Orthorhombic RaMg2S2O from first principles

This crystal was derived from RaMg2S3 (Immm; itself a constructed crystal) by replacing 33.3% of the S by Se in an ordered pattern, then replacing Se by O.

We optimised the atoms and lattice with plane-wave r2SCAN in our DFT code, keeping the symmetry. We then ran the hybrid HSE06 (our DFT code) on the result. For comparison we relaxed it with PBEsol (our DFT code) and the machine-learned potential PET-MAD-S 1.6.

Computing times, on virtual CPUs of a shared Intel Xeon server
Method | k-points | One run
r2SCAN (our DFT code) | 6×6×6 | 2.2 min on 1 CPU
PBEsol (our DFT code) | 6×6×6 | 76 s on 1 CPU
mBJ (VASP) | 6×6×6 | not given
TASK (VASP) | 6×6×6 | not given
HSE06 (our DFT code) | 4×4×4 | 3.2 min on 1 CPU
HISS (our DFT code) | 4×4×4 | 3.1 min on 1 CPU
PET-MAD-S 1.6 | n/a | under 1 s on 1 CPU
One run is the wall time to compute the 6-atom cell from scratch, at fixed geometry with those k-points, plus any analysis of its bands, orbitals and charges, which differs between methods.

Spin-orbit coupling is left out of the properties listed below, though the crystal holds Ra. The formation energy's elemental references include the S8 molecule.

The crystal is orthorhombic (Immm). Its primitive cell in JSON:
{"lattice_angstrom": [[-4.3307, 0.0, 0.0], [0.0, 5.0902, 0.0], [2.1654, -2.5451, -5.7056]], "species": ["Mg", "Mg", "O", "S", "S", "Ra"], "fractional": [[0.6674, 0.6674, 0.3347], [0.3326, 0.3326, 0.6653], [0.5, 0.5, 0.0], [0.284, 0.784, 0.5681], [0.716, 0.216, 0.4319], [0.0, 0.0, 0.0]]}

Property | Method and value
Band gap (eV) | r2SCAN gives 2.68, HSE06 gives 3.18, PBEsol gives 2.13
Formation energy (eV/atom) | r2SCAN gives −2.071, PBEsol gives −1.855
Volume per atom (Å³) | r2SCAN gives 20.96, PBEsol gives 20.53, PET-MAD-S 1.6 gives 21.19
Bulk modulus (GPa) | PBEsol gives 63, PET-MAD-S 1.6 gives 72
Harmonic-mean electron mass (m_e) | r2SCAN gives 0.446
Harmonic-mean hole mass (m_e) | r2SCAN gives 0.61, PBEsol gives 0.56

In r2SCAN the gap is indirect; the valence edge is mainly S p; the conduction edge is mainly Ra d and Mg s.

At 0 K, r2SCAN finds it unstable, with imaginary vibration at the zone centre (down to 76i cm⁻¹).